Tetragonal Cs2La2Bi2S from first principles

This crystal was built from Cs2Lu2Bi2S (I4/mmm; itself a constructed crystal) by replacing Lu by La.

The geometry is from r2SCAN (VASP, 500 eV cutoff) under symmetry constraints. Single-point runs followed with the hybrid HSE06 (VASP). Values from PBEsol (VASP) and the machine-learned potential PET-MAD-S 1.6 follow a separate relaxation.

Computing times, on virtual CPUs of a shared Intel Xeon server
Method | k-points | One run
r2SCAN (VASP) | 8×8×8 | 5.1 min on 8 CPUs
PBEsol (VASP) | 8×8×8 | 2.4 min on 6 CPUs
HSE06 (VASP) | 6×6×6 | 20 min on 16 CPUs
PET-MAD-S 1.6 | n/a | under 1 s on 1 CPU
One run is the wall time to compute the 7-atom cell from scratch, at fixed geometry with those k-points, plus any analysis of its bands, orbitals and charges, which differs between methods. HSE06 (VASP) takes its exact exchange from every second k-point along each axis.

The formation energy's elemental references include the S8 molecule. HSE06 tends to make a metal's bands too wide and its moments too large, so a GGA is often nearer to measurement. The density of states is a broadened average over interpolated bands, and can be 20% or more from the value at the Fermi level itself.

The crystal is tetragonal (I4/mmm). Its primitive cell in extended XYZ format, in Å:
7
Lattice="0 0 5.6185 -5.6185 0 0 2.8092 -9.8086 2.8092" pbc="T T T"
S 0 0 0
Cs -2.809 -6.197 2.809
Cs 0 -3.611 5.618
La 0 0 2.809
La -2.809 0 0
Bi -2.809 -2.086 2.809
Bi 0 -7.723 5.618

Formation energy (eV/atom): r2SCAN gives −1.296, PBEsol gives −1.074, PET-MAD-S 1.6 gives −1.301
Volume per atom (Å³): r2SCAN gives 44.23, PBEsol gives 42.23, PET-MAD-S 1.6 gives 44.27
Bulk modulus (GPa): PET-MAD-S 1.6 gives 22
Density of states at E_F (states/eV per atom): r2SCAN gives 0.46, HSE06 gives 0.34, PBEsol gives 0.52

It has no band gap in r2SCAN, and the states at the Fermi level are mainly Bi p. It has none in HSE06 either.

At 0 K, PET-MAD-S 1.6 finds it unstable, with imaginary vibration in a supercell of 28 atoms (down to 29i cm⁻¹).